Relaxed structures from a DFT study of Ge(OEt)4 adsorbed on bare Cu(111)

They can include metastable forms and reference structures, such as a clean host or a free molecule. Learned potentials proposed many of the starting structures, and made any amorphous part.

A slab (C8Cu108GeH20O4), relaxed in r2SCAN+rVV10 with the first 54 atoms held:
141
Lattice="13.0813 0 0 -6.5407 11.3288 0 0 0 30" pbc="T T F"
Cu 2.907 0 5
Cu 7.267 0 5
Cu 11.628 0 5
Cu 0.727 1.259 5
Cu 5.087 1.259 5
Cu 9.448 1.259 5
Cu -1.454 2.518 5
Cu 2.907 2.518 5
Cu 7.267 2.518 5
Cu 0.727 3.776 5
Cu 5.087 3.776 5
Cu 9.448 3.776 5
Cu -1.454 5.035 5
Cu 2.907 5.035 5
Cu 7.267 5.035 5
Cu -3.634 6.294 5
Cu 0.727 6.294 5
Cu 5.087 6.294 5
Cu -1.454 7.553 5
Cu 2.907 7.553 5
Cu 7.267 7.553 5
Cu -3.634 8.811 5
Cu 0.727 8.811 5
Cu 5.087 8.811 5
Cu -5.814 10.07 5
Cu -1.454 10.07 5
Cu 2.907 10.07 5
Cu 1.454 0 7.056
Cu 5.814 0 7.056
Cu 10.174 0 7.056
Cu -0.727 1.259 7.056
Cu 3.634 1.259 7.056
Cu 7.994 1.259 7.056
Cu 1.454 2.518 7.056
Cu 5.814 2.518 7.056
Cu 10.174 2.518 7.056
Cu -0.727 3.776 7.056
Cu 3.634 3.776 7.056
Cu 7.994 3.776 7.056
Cu -2.907 5.035 7.056
Cu 1.454 5.035 7.056
Cu 5.814 5.035 7.056
Cu -0.727 6.294 7.056
Cu 3.634 6.294 7.056
Cu 7.994 6.294 7.056
Cu -2.907 7.553 7.056
Cu 1.454 7.553 7.056
Cu 5.814 7.553 7.056
Cu -5.087 8.811 7.056
Cu -0.727 8.811 7.056
Cu 3.634 8.811 7.056
Cu -2.907 10.07 7.056
Cu 1.454 10.07 7.056
Cu 5.814 10.07 7.056
Cu 2.173 1.237 9.119
Cu 6.541 1.248 9.088
Cu 10.9 1.232 9.12
Cu -0.006 2.492 9.112
Cu 4.345 2.502 9.107
Cu 8.718 2.511 9.089
Cu 2.174 3.749 9.105
Cu 6.539 3.763 9.09
Cu 10.891 3.77 9.086
Cu -0.012 5.026 9.085
Cu 4.35 5.018 9.082
Cu 8.715 5.028 9.093
Cu -2.19 6.288 9.096
Cu 2.166 6.278 9.084
Cu 6.533 6.28 9.092
Cu -0.008 7.546 9.094
Cu 4.355 7.548 9.116
Cu 8.713 7.553 9.093
Cu -2.181 8.8 9.094
Cu 2.176 8.801 9.092
Cu 6.519 8.794 9.099
Cu -4.359 10.068 9.109
Cu -0.002 10.062 9.091
Cu -2.195 11.315 9.117
Cu 2.179 11.317 9.091
Cu 6.533 11.321 9.144
Cu 4.375 10.06 9.156
Cu 5.132 1.242 11.116
Cu 9.403 1.258 11.121
Cu 7.263 2.509 11.138
Cu 11.589 2.55 11.119
Cu 0.69 3.813 11.111
Cu 5.103 3.765 11.129
Cu 9.429 3.768 11.131
Cu -1.475 5.033 11.138
Cu 2.899 5.039 11.118
Cu 7.267 5.009 11.138
Cu 5.084 6.234 11.107
Cu 0.704 6.283 11.133
Cu 9.447 6.27 11.139
Cu -1.454 7.53 11.139
Cu 2.852 7.519 11.115
Cu 7.283 7.492 11.114
Cu -3.605 8.762 11.139
Cu 0.707 8.792 11.136
Cu -1.438 10.037 11.135
Cu 7.309 9.99 11.097
Cu 2.852 10.061 11.123
Cu 0.716 11.313 11.142
Cu 11.576 0.035 11.239
Cu 0.679 1.289 11.175
Cu 2.951 2.571 11.17
Cu 5.012 8.73 11.213
Cu -3.58 11.268 11.21
O 2.19 1.305 12.507
Ge 6.532 9.899 13.245
O 12.018 0.083 13.327
O 5.099 8.731 13.347
H 5.546 6.72 13.618
H 10.419 2.182 13.69
H 3.062 7.038 13.668
C 2.226 1.491 13.925
H 0.787 3.09 13.914
H 2.474 3.634 13.878
H 3.567 11.043 14.044
C 5.092 7.557 14.172
H -3.875 9.781 14.172
H 3.25 1.296 14.265
C 1.792 2.889 14.299
C 11.023 0.228 14.361
H 1.563 0.751 14.385
C 10.772 1.695 14.606
C 3.671 7.23 14.559
H 11.685 2.197 14.93
H -4.427 8.258 14.876
O 7.241 9.78 14.881
C -4.479 9.349 14.985
H 5.708 7.75 15.056
H 3.218 8.057 15.109
H 3.644 6.333 15.183
H 4.852 11.067 15.268
H 10.006 1.828 15.373
H 1.775 3.009 15.386
C -3.936 9.777 16.328
H -2.9 9.45 16.437
H -3.97 10.864 16.426
H -4.526 9.342 17.135

A slab (C8Cu108GeH20O4), relaxed in r2SCAN+rVV10 with the first 54 atoms held:
141
Lattice="13.0813 0 0 -6.5407 11.3288 0 0 0 30" pbc="T T F"
Cu 2.907 0 5
Cu 7.267 0 5
Cu 11.628 0 5
Cu 0.727 1.259 5
Cu 5.087 1.259 5
Cu 9.448 1.259 5
Cu -1.454 2.518 5
Cu 2.907 2.518 5
Cu 7.267 2.518 5
Cu 0.727 3.776 5
Cu 5.087 3.776 5
Cu 9.448 3.776 5
Cu -1.454 5.035 5
Cu 2.907 5.035 5
Cu 7.267 5.035 5
Cu -3.634 6.294 5
Cu 0.727 6.294 5
Cu 5.087 6.294 5
Cu -1.454 7.553 5
Cu 2.907 7.553 5
Cu 7.267 7.553 5
Cu -3.634 8.811 5
Cu 0.727 8.811 5
Cu 5.087 8.811 5
Cu -5.814 10.07 5
Cu -1.454 10.07 5
Cu 2.907 10.07 5
Cu 1.454 0 7.056
Cu 5.814 0 7.056
Cu 10.174 0 7.056
Cu -0.727 1.259 7.056
Cu 3.634 1.259 7.056
Cu 7.994 1.259 7.056
Cu 1.454 2.518 7.056
Cu 5.814 2.518 7.056
Cu 10.174 2.518 7.056
Cu -0.727 3.776 7.056
Cu 3.634 3.776 7.056
Cu 7.994 3.776 7.056
Cu -2.907 5.035 7.056
Cu 1.454 5.035 7.056
Cu 5.814 5.035 7.056
Cu -0.727 6.294 7.056
Cu 3.634 6.294 7.056
Cu 7.994 6.294 7.056
Cu -2.907 7.553 7.056
Cu 1.454 7.553 7.056
Cu 5.814 7.553 7.056
Cu -5.087 8.811 7.056
Cu -0.727 8.811 7.056
Cu 3.634 8.811 7.056
Cu -2.907 10.07 7.056
Cu 1.454 10.07 7.056
Cu 5.814 10.07 7.056
Cu 2.174 1.243 9.089
Cu 6.535 1.244 9.098
Cu 10.893 1.244 9.091
Cu 0.001 2.517 9.123
Cu 4.359 2.505 9.089
Cu 8.714 2.499 9.092
Cu 2.161 3.766 9.119
Cu 6.537 3.761 9.096
Cu 10.899 3.774 9.122
Cu 4.358 5.021 9.093
Cu 8.712 5.021 9.092
Cu -2.179 6.269 9.119
Cu 2.174 6.282 9.091
Cu 6.534 6.282 9.098
Cu -0.008 7.542 9.088
Cu 4.354 7.539 9.099
Cu 8.711 7.546 9.089
Cu -2.191 8.802 9.093
Cu 2.173 8.798 9.097
Cu 6.531 8.799 9.098
Cu -4.371 10.059 9.097
Cu -0.01 10.059 9.097
Cu 4.35 10.054 9.097
Cu -2.187 11.316 9.099
Cu 2.171 11.312 9.097
Cu 6.528 11.313 9.091
Cu -0.015 5.01 9.153
Cu 0.721 1.215 11.114
Cu 5.084 1.235 11.139
Cu 9.43 1.233 11.135
Cu 2.92 2.478 11.102
Cu 7.252 2.493 11.14
Cu 11.608 2.475 11.115
Cu 9.411 3.746 11.116
Cu 5.081 3.756 11.133
Cu 2.916 5.032 11.117
Cu 7.248 5.016 11.136
Cu 0.728 6.305 11.113
Cu 5.081 6.278 11.141
Cu 9.41 6.29 11.103
Cu 2.903 7.541 11.139
Cu 7.249 7.538 11.139
Cu -1.461 7.556 11.116
Cu -3.647 8.796 11.134
Cu 0.718 8.805 11.133
Cu 5.074 8.793 11.141
Cu 7.255 10.046 11.141
Cu -1.464 10.055 11.142
Cu 2.896 10.052 11.14
Cu -3.642 11.302 11.137
Cu 0.717 11.308 11.142
Cu 5.074 11.299 11.132
Cu 0.733 3.752 11.241
Cu -1.482 5.018 11.243
H 2.357 2.385 13.395
H -3.111 6.401 13.389
O 0.891 3.799 13.493
O -1.617 5.004 13.493
H 0.025 7.17 13.654
H -0.657 1.729 13.789
H 8.941 4.134 13.777
H 3.454 4.603 13.788
H 10.756 2.244 14.09
C -2.718 5.705 14.143
H 2.474 7.027 14.058
C 1.977 3.086 14.15
H 1.924 8.699 14.174
C 11.595 1.679 14.502
H 11.29 0.631 14.563
C 3.063 4.016 14.625
Ge -0.278 4.579 14.582
C 9.296 4.749 14.61
C 1.859 7.714 14.644
C 0.421 7.257 14.678
H 1.567 2.489 14.972
H 3.888 3.431 15.039
H 8.443 5.314 14.994
H -2.324 6.308 14.968
H -0.208 7.981 15.207
H 9.666 4.097 15.403
H 2.699 4.701 15.393
O 0.308 6.009 15.387
H 2.266 7.778 15.655
C -1.085 2.183 15.87
O -0.721 3.57 15.93
H -0.241 1.602 16.257
H 11.168 2.067 16.575

A slab (C8Cu108GeH20O4), relaxed in r2SCAN+rVV10 with the first 54 atoms held:
141
Lattice="13.0813 0 0 -6.5407 11.3288 0 0 0 30" pbc="T T F"
Cu 2.907 0 5
Cu 7.267 0 5
Cu 11.628 0 5
Cu 0.727 1.259 5
Cu 5.087 1.259 5
Cu 9.448 1.259 5
Cu -1.454 2.518 5
Cu 2.907 2.518 5
Cu 7.267 2.518 5
Cu 0.727 3.776 5
Cu 5.087 3.776 5
Cu 9.448 3.776 5
Cu -1.454 5.035 5
Cu 2.907 5.035 5
Cu 7.267 5.035 5
Cu -3.634 6.294 5
Cu 0.727 6.294 5
Cu 5.087 6.294 5
Cu -1.454 7.553 5
Cu 2.907 7.553 5
Cu 7.267 7.553 5
Cu -3.634 8.811 5
Cu 0.727 8.811 5
Cu 5.087 8.811 5
Cu -5.814 10.07 5
Cu -1.454 10.07 5
Cu 2.907 10.07 5
Cu 1.454 0 7.056
Cu 5.814 0 7.056
Cu 10.174 0 7.056
Cu -0.727 1.259 7.056
Cu 3.634 1.259 7.056
Cu 7.994 1.259 7.056
Cu 1.454 2.518 7.056
Cu 5.814 2.518 7.056
Cu 10.174 2.518 7.056
Cu -0.727 3.776 7.056
Cu 3.634 3.776 7.056
Cu 7.994 3.776 7.056
Cu -2.907 5.035 7.056
Cu 1.454 5.035 7.056
Cu 5.814 5.035 7.056
Cu -0.727 6.294 7.056
Cu 3.634 6.294 7.056
Cu 7.994 6.294 7.056
Cu -2.907 7.553 7.056
Cu 1.454 7.553 7.056
Cu 5.814 7.553 7.056
Cu -5.087 8.811 7.056
Cu -0.727 8.811 7.056
Cu 3.634 8.811 7.056
Cu -2.907 10.07 7.056
Cu 1.454 10.07 7.056
Cu 5.814 10.07 7.056
Cu 2.171 1.235 9.095
Cu 6.533 1.241 9.095
Cu 10.895 1.24 9.116
Cu -0.008 2.507 9.094
Cu 4.35 2.498 9.097
Cu 8.708 2.51 9.084
Cu 2.172 3.76 9.096
Cu 6.528 3.761 9.087
Cu 10.891 3.771 9.082
Cu -0.004 5.023 9.091
Cu 4.349 5.016 9.083
Cu 8.715 5.039 9.105
Cu -2.198 6.284 9.111
Cu 2.177 6.275 9.091
Cu 6.535 6.295 9.109
Cu -0.001 7.538 9.089
Cu 4.36 7.556 9.121
Cu 8.713 7.551 9.12
Cu -2.198 8.8 9.119
Cu 2.179 8.796 9.092
Cu 6.532 8.795 9.14
Cu -4.361 10.047 9.112
Cu -0.002 10.053 9.092
Cu -2.181 11.315 9.095
Cu 2.177 11.315 9.093
Cu 6.519 11.324 9.094
Cu 4.375 10.056 9.156
Cu 2.933 0.011 11.139
Cu 5.085 1.247 11.141
Cu 0.738 1.285 11.118
Cu 9.394 1.258 11.117
Cu -1.459 2.544 11.108
Cu 2.905 2.506 11.142
Cu 7.245 2.494 11.135
Cu 5.064 3.744 11.137
Cu 9.439 3.74 11.118
Cu 0.723 3.768 11.14
Cu -1.443 5.014 11.132
Cu 2.89 5.009 11.137
Cu 7.233 4.966 11.109
Cu 5.048 6.228 11.113
Cu 0.722 6.267 11.138
Cu -1.412 7.531 11.119
Cu 2.866 7.518 11.124
Cu 0.717 8.791 11.139
Cu 2.855 10.046 11.12
Cu -5.784 10.123 11.096
Cu -1.437 10.066 11.137
Cu 0.708 11.312 11.138
Cu 11.551 0.051 11.212
Cu 9.48 6.21 11.178
Cu 7.216 7.491 11.171
Cu 5.046 8.748 11.239
Cu -3.581 8.842 11.218
O 8.714 7.493 12.509
Ge 6.502 10.236 13.24
O 5.463 8.706 13.336
O 11.604 0.053 13.38
H -1.023 2.065 13.635
H 9.573 1.751 13.663
H 8.33 5.17 13.837
C 8.714 7.292 13.928
H -3.876 10.528 13.882
H 1.756 1.523 14.013
H 6.874 6.181 13.958
H 3.894 7.591 13.983
H 3.617 9.339 14.047
C 11.597 1.234 14.194
C 4.354 8.551 14.243
C 7.908 6.069 14.299
H -3.326 7.193 14.254
H 8.287 8.183 14.401
C 10.173 1.571 14.563
O -5.746 10.421 14.813
C -4.39 10.878 14.794
C 2.234 1.058 14.882
H 3.277 1.381 14.896
H 9.712 0.754 15.122
H 12.205 1.051 15.084
H 10.144 2.478 15.172
H 7.902 5.929 15.383
H -3.89 10.408 15.646
C 4.803 8.572 15.685
H 1.74 1.422 15.784
H 5.561 7.808 15.864
H 5.228 9.541 15.952
H 3.95 8.376 16.339

A slab (C8Cu108GeH20O4), relaxed in r2SCAN+rVV10 with the first 54 atoms held:
141
Lattice="13.0813 0 0 -6.5407 11.3288 0 0 0 30" pbc="T T F"
Cu 2.907 0 5
Cu 7.267 0 5
Cu 11.628 0 5
Cu 0.727 1.259 5
Cu 5.087 1.259 5
Cu 9.448 1.259 5
Cu -1.454 2.518 5
Cu 2.907 2.518 5
Cu 7.267 2.518 5
Cu 0.727 3.776 5
Cu 5.087 3.776 5
Cu 9.448 3.776 5
Cu -1.454 5.035 5
Cu 2.907 5.035 5
Cu 7.267 5.035 5
Cu -3.634 6.294 5
Cu 0.727 6.294 5
Cu 5.087 6.294 5
Cu -1.454 7.553 5
Cu 2.907 7.553 5
Cu 7.267 7.553 5
Cu -3.634 8.811 5
Cu 0.727 8.811 5
Cu 5.087 8.811 5
Cu -5.814 10.07 5
Cu -1.454 10.07 5
Cu 2.907 10.07 5
Cu 1.454 0 7.056
Cu 5.814 0 7.056
Cu 10.174 0 7.056
Cu -0.727 1.259 7.056
Cu 3.634 1.259 7.056
Cu 7.994 1.259 7.056
Cu 1.454 2.518 7.056
Cu 5.814 2.518 7.056
Cu 10.174 2.518 7.056
Cu -0.727 3.776 7.056
Cu 3.634 3.776 7.056
Cu 7.994 3.776 7.056
Cu -2.907 5.035 7.056
Cu 1.454 5.035 7.056
Cu 5.814 5.035 7.056
Cu -0.727 6.294 7.056
Cu 3.634 6.294 7.056
Cu 7.994 6.294 7.056
Cu -2.907 7.553 7.056
Cu 1.454 7.553 7.056
Cu 5.814 7.553 7.056
Cu -5.087 8.811 7.056
Cu -0.727 8.811 7.056
Cu 3.634 8.811 7.056
Cu -2.907 10.07 7.056
Cu 1.454 10.07 7.056
Cu 5.814 10.07 7.056
Cu 2.172 1.243 9.092
Cu 6.522 1.248 9.128
Cu 10.897 1.246 9.096
Cu -0.005 2.503 9.097
Cu 8.711 2.504 9.098
Cu 2.172 3.762 9.091
Cu 6.522 3.762 9.13
Cu 10.899 3.763 9.093
Cu -0.007 5.023 9.099
Cu 4.357 5.014 9.113
Cu 8.715 5.021 9.09
Cu -2.189 6.278 9.098
Cu 2.168 6.289 9.089
Cu 6.534 6.283 9.091
Cu -0.011 7.539 9.097
Cu 4.348 7.545 9.09
Cu 8.712 7.536 9.097
Cu -2.195 8.791 9.087
Cu 2.171 8.803 9.096
Cu 6.532 8.798 9.099
Cu -4.37 10.05 9.092
Cu -0.009 10.056 9.09
Cu 4.353 10.059 9.098
Cu -2.185 11.327 9.115
Cu 2.175 11.318 9.094
Cu 6.534 11.314 9.099
Cu 4.365 2.504 9.152
Cu 0.706 1.236 11.141
Cu 9.447 1.233 11.13
Cu 2.861 2.495 11.118
Cu 7.282 2.499 11.15
Cu 11.618 2.497 11.134
Cu 0.705 3.758 11.14
Cu 9.45 3.764 11.117
Cu -1.464 5.016 11.139
Cu 2.865 5.032 11.102
Cu 7.275 5.038 11.12
Cu 0.706 6.279 11.141
Cu 5.08 6.309 11.108
Cu 9.441 6.278 11.142
Cu -1.469 7.525 11.14
Cu 2.892 7.539 11.133
Cu 7.26 7.54 11.142
Cu -3.648 8.787 11.139
Cu 0.716 8.783 11.135
Cu 5.075 8.8 11.14
Cu -1.469 10.015 11.101
Cu 2.901 10.047 11.141
Cu 7.252 10.047 11.142
Cu -3.669 11.296 11.117
Cu 0.733 11.286 11.116
Cu 5.077 11.309 11.14
Cu 5.076 1.21 11.226
Cu 5.071 3.786 11.221
O 4.951 3.91 13.444
O 5.07 1.102 13.474
H 3.321 5.137 13.466
H -2.194 10.542 13.633
H 10.044 2.928 13.745
H 8.094 4.497 13.71
H 0.29 10.371 13.683
H 5.376 6.5 13.899
O 7.461 2.543 14.023
Ge 5.724 2.547 14.248
C 4.082 4.81 14.186
C -1.602 11.217 14.26
C 8.185 3.712 14.473
C -0.262 10.612 14.597
C 9.626 3.323 14.676
C 4.865 5.982 14.716
H 10.213 4.197 14.965
H 3.581 4.256 14.983
H 4.354 0.12 15.156
H 4.19 6.693 15.198
H -0.404 9.687 15.161
H 0.353 11.29 15.194
H 9.721 2.556 15.447
H 7.744 4.091 15.404
H 5.608 5.658 15.448
O 5.282 2.654 15.944
H 7.158 2.016 16.61
C 6.127 2.111 16.969
H 5.768 1.107 17.221
H 6.44 4.014 17.924
C 6.062 3.021 18.172
H 5.032 3.121 18.518
H 6.664 2.615 18.987

A slab (C8Cu108GeH20O4), relaxed in r2SCAN+rVV10 with the first 54 atoms held:
141
Lattice="13.0813 0 0 -6.5407 11.3288 0 0 0 30" pbc="T T F"
Cu 2.907 0 5
Cu 7.267 0 5
Cu 11.628 0 5
Cu 0.727 1.259 5
Cu 5.087 1.259 5
Cu 9.448 1.259 5
Cu -1.454 2.518 5
Cu 2.907 2.518 5
Cu 7.267 2.518 5
Cu 0.727 3.776 5
Cu 5.087 3.776 5
Cu 9.448 3.776 5
Cu -1.454 5.035 5
Cu 2.907 5.035 5
Cu 7.267 5.035 5
Cu -3.634 6.294 5
Cu 0.727 6.294 5
Cu 5.087 6.294 5
Cu -1.454 7.553 5
Cu 2.907 7.553 5
Cu 7.267 7.553 5
Cu -3.634 8.811 5
Cu 0.727 8.811 5
Cu 5.087 8.811 5
Cu -5.814 10.07 5
Cu -1.454 10.07 5
Cu 2.907 10.07 5
Cu 1.454 0 7.056
Cu 5.814 0 7.056
Cu 10.174 0 7.056
Cu -0.727 1.259 7.056
Cu 3.634 1.259 7.056
Cu 7.994 1.259 7.056
Cu 1.454 2.518 7.056
Cu 5.814 2.518 7.056
Cu 10.174 2.518 7.056
Cu -0.727 3.776 7.056
Cu 3.634 3.776 7.056
Cu 7.994 3.776 7.056
Cu -2.907 5.035 7.056
Cu 1.454 5.035 7.056
Cu 5.814 5.035 7.056
Cu -0.727 6.294 7.056
Cu 3.634 6.294 7.056
Cu 7.994 6.294 7.056
Cu -2.907 7.553 7.056
Cu 1.454 7.553 7.056
Cu 5.814 7.553 7.056
Cu -5.087 8.811 7.056
Cu -0.727 8.811 7.056
Cu 3.634 8.811 7.056
Cu -2.907 10.07 7.056
Cu 1.454 10.07 7.056
Cu 5.814 10.07 7.056
Cu 6.534 1.241 9.089
Cu 2.178 1.253 9.087
Cu 10.889 1.256 9.109
Cu -0.026 2.504 9.125
Cu 4.357 2.507 9.094
Cu 8.721 2.51 9.113
Cu 2.182 3.764 9.085
Cu 6.534 3.765 9.091
Cu -0.017 5.019 9.116
Cu 4.361 5.024 9.095
Cu 8.717 5.012 9.117
Cu 2.18 6.278 9.085
Cu 6.539 6.288 9.099
Cu -0.025 7.536 9.123
Cu 4.356 7.54 9.095
Cu 8.711 7.534 9.087
Cu -2.19 8.783 9.115
Cu 2.172 8.787 9.083
Cu 6.534 8.803 9.095
Cu -0.009 10.048 9.085
Cu -4.37 10.064 9.087
Cu 4.349 10.057 9.089
Cu -2.19 11.321 9.085
Cu 2.177 11.321 9.11
Cu 6.534 11.32 9.09
Cu 10.891 3.773 9.157
Cu -2.178 6.279 9.154
Cu 9.383 1.15 11.148
Cu 0.751 1.217 11.129
Cu 5.066 1.248 11.138
Cu 2.914 2.492 11.135
Cu 7.196 2.499 11.111
Cu 0.781 3.738 11.117
Cu 5.06 3.761 11.145
Cu 2.913 5.015 11.134
Cu 7.195 5.022 11.138
Cu 0.776 6.289 11.112
Cu 5.065 6.28 11.141
Cu 9.362 6.295 11.127
Cu 2.91 7.533 11.137
Cu 7.221 7.551 11.138
Cu -3.681 8.819 11.103
Cu 0.748 8.812 11.125
Cu 5.072 8.785 11.137
Cu 2.9 10.021 11.126
Cu -1.465 10.101 11.103
Cu 7.257 10.052 11.142
Cu -3.644 11.316 11.128
Cu 0.692 11.3 11.129
Cu 5.103 11.263 11.107
Cu -1.372 2.461 11.203
Cu 9.36 3.819 11.2
Cu -1.37 5.008 11.211
Cu -1.429 7.619 11.224
O 10.123 2.446 12.44
Ge -2.863 6.289 13.248
O -1.507 5.031 13.309
O -1.669 7.698 13.366
H 0.615 3.433 13.556
H -1.484 9.723 13.578
H 0.304 5.928 13.787
H 10.224 0.151 13.88
C 9.962 2.291 13.857
H 7.429 7.81 14.001
H -3.071 9.093 14.034
H 11.723 1.073 14.078
H 8.887 2.243 14.069
H 7.75 5.338 14.11
C -1.991 8.894 14.091
C -0.406 5.213 14.222
C 10.661 1.042 14.34
H 10.368 3.186 14.335
C 0.261 3.887 14.49
C 8.074 5.981 14.945
O -3.6 6.236 14.872
C 7.281 7.269 14.942
H -0.424 3.186 14.97
H 6.212 7.064 15.042
H 1.129 4.029 15.137
H -0.794 5.649 15.148
H 10.574 0.948 15.425
C -1.526 8.787 15.524
H -0.452 8.597 15.559
H 7.594 7.916 15.763
H 7.908 5.418 15.868
H -2.048 7.976 16.034
H -1.73 9.721 16.054

A slab (C8Cu108GeH20O4), relaxed in r2SCAN+rVV10 with the first 54 atoms held:
141
Lattice="13.0813 0 0 -6.5407 11.3288 0 0 0 30" pbc="T T F"
Cu 2.907 0 5
Cu 7.267 0 5
Cu 11.628 0 5
Cu 0.727 1.259 5
Cu 5.087 1.259 5
Cu 9.448 1.259 5
Cu -1.454 2.518 5
Cu 2.907 2.518 5
Cu 7.267 2.518 5
Cu 0.727 3.776 5
Cu 5.087 3.776 5
Cu 9.448 3.776 5
Cu -1.454 5.035 5
Cu 2.907 5.035 5
Cu 7.267 5.035 5
Cu -3.634 6.294 5
Cu 0.727 6.294 5
Cu 5.087 6.294 5
Cu -1.454 7.553 5
Cu 2.907 7.553 5
Cu 7.267 7.553 5
Cu -3.634 8.811 5
Cu 0.727 8.811 5
Cu 5.087 8.811 5
Cu -5.814 10.07 5
Cu -1.454 10.07 5
Cu 2.907 10.07 5
Cu 1.454 0 7.056
Cu 5.814 0 7.056
Cu 10.174 0 7.056
Cu -0.727 1.259 7.056
Cu 3.634 1.259 7.056
Cu 7.994 1.259 7.056
Cu 1.454 2.518 7.056
Cu 5.814 2.518 7.056
Cu 10.174 2.518 7.056
Cu -0.727 3.776 7.056
Cu 3.634 3.776 7.056
Cu 7.994 3.776 7.056
Cu -2.907 5.035 7.056
Cu 1.454 5.035 7.056
Cu 5.814 5.035 7.056
Cu -0.727 6.294 7.056
Cu 3.634 6.294 7.056
Cu 7.994 6.294 7.056
Cu -2.907 7.553 7.056
Cu 1.454 7.553 7.056
Cu 5.814 7.553 7.056
Cu -5.087 8.811 7.056
Cu -0.727 8.811 7.056
Cu 3.634 8.811 7.056
Cu -2.907 10.07 7.056
Cu 1.454 10.07 7.056
Cu 5.814 10.07 7.056
Cu 2.176 1.248 9.084
Cu 6.537 1.25 9.099
Cu 10.901 1.253 9.118
Cu -0.01 2.512 9.14
Cu 4.362 2.508 9.093
Cu 8.719 2.518 9.106
Cu 10.899 3.745 9.116
Cu 2.173 3.769 9.114
Cu 6.546 3.768 9.1
Cu -0.003 5.016 9.119
Cu 4.339 5.021 9.126
Cu 8.717 5.024 9.094
Cu -2.193 6.279 9.095
Cu 2.168 6.272 9.118
Cu 6.54 6.281 9.09
Cu -0.004 7.529 9.119
Cu 4.353 7.535 9.094
Cu 8.714 7.541 9.101
Cu -2.192 8.808 9.09
Cu 2.165 8.796 9.092
Cu 6.531 8.797 9.095
Cu -4.369 10.061 9.094
Cu -0.014 10.061 9.086
Cu 4.346 10.053 9.092
Cu -2.186 11.32 9.095
Cu 2.171 11.316 9.091
Cu 6.529 11.31 9.089
Cu 0.754 1.182 11.113
Cu 5.085 1.234 11.142
Cu 9.42 1.225 11.113
Cu 2.932 2.454 11.111
Cu 7.244 2.5 11.142
Cu 5.095 3.747 11.138
Cu -1.509 5.043 11.102
Cu 7.239 5.032 11.14
Cu 5.098 6.29 11.134
Cu 9.419 6.307 11.146
Cu 7.254 7.541 11.136
Cu -1.489 7.57 11.128
Cu 2.915 7.576 11.113
Cu -3.648 8.806 11.134
Cu 0.709 8.829 11.132
Cu 5.083 8.787 11.141
Cu 7.263 10.035 11.137
Cu -1.465 10.062 11.138
Cu 2.893 10.057 11.136
Cu -3.632 11.295 11.14
Cu 0.708 11.308 11.127
Cu 5.084 11.263 11.124
Cu 11.642 2.427 11.217
Cu 0.706 3.676 11.169
Cu 9.397 3.792 11.151
Cu 2.986 5.024 11.203
Cu 0.664 6.364 11.182
O 1.409 5.021 12.447
O -1.507 2.744 13.23
Ge 10.063 3.809 13.375
H -2.963 6.821 13.383
H 7.432 2.324 13.557
H 11.915 0.115 13.704
H 8.764 1.163 13.652
C 1.352 5.075 13.883
H 1.337 7.224 13.991
H 0.256 2.145 14.063
H 2.956 6.504 14.06
C 8.221 1.933 14.231
H 0.305 4.96 14.179
C -0.807 2.145 14.331
H 1.927 4.227 14.27
O -2.29 5.114 14.361
H 8.098 5.77 14.402
C -2.91 6.387 14.406
C 1.918 6.384 14.382
C 11.792 0.739 14.597
O 9.088 2.975 14.631
H 10.739 0.737 14.88
C 8.785 6.364 15.014
H -2.24 7.039 14.975
H 6.9 0.511 15.145
H 8.383 7.379 15.073
H -0.941 2.783 15.209
H 12.372 0.286 15.405
C 7.583 1.307 15.449
H 1.887 6.422 15.473
H 7.023 2.055 16.011
H 8.807 5.929 16.014
H 8.344 0.882 16.106

The free adsorbate (C8GeH20O4), relaxed in r2SCAN+rVV10:
33
C8GeH20O4
Ge -0.066 0.139 -0.017
C 2.032 2.916 -0.407
C 0.604 2.797 0.082
O 0.401 1.599 0.84
H 2.727 2.867 0.433
H 2.27 2.111 -1.105
H 2.178 3.869 -0.921
H 0.359 3.623 0.756
H -0.092 2.844 -0.764
C 2.91 -0.81 0.552
C 2.226 -1.301 -0.707
O 1.138 -0.481 -1.136
H 3.754 -1.46 0.794
H 2.227 -0.812 1.405
H 3.283 0.206 0.419
H 2.93 -1.307 -1.543
H 1.874 -2.332 -0.574
C -3.569 0.305 -0.016
C -2.516 1.227 -0.595
O -1.395 0.498 -1.106
H -3.179 -0.23 0.851
H -3.887 -0.424 -0.763
H -4.442 0.88 0.3
H -2.921 1.788 -1.442
H -2.194 1.956 0.159
C -1.175 -2.837 -0.08
C -0.488 -2.35 1.179
O -0.469 -0.929 1.319
H -2.204 -2.479 -0.124
H -1.187 -3.929 -0.099
H -0.656 -2.492 -0.978
H -1.012 -2.721 2.063
H 0.539 -2.733 1.227
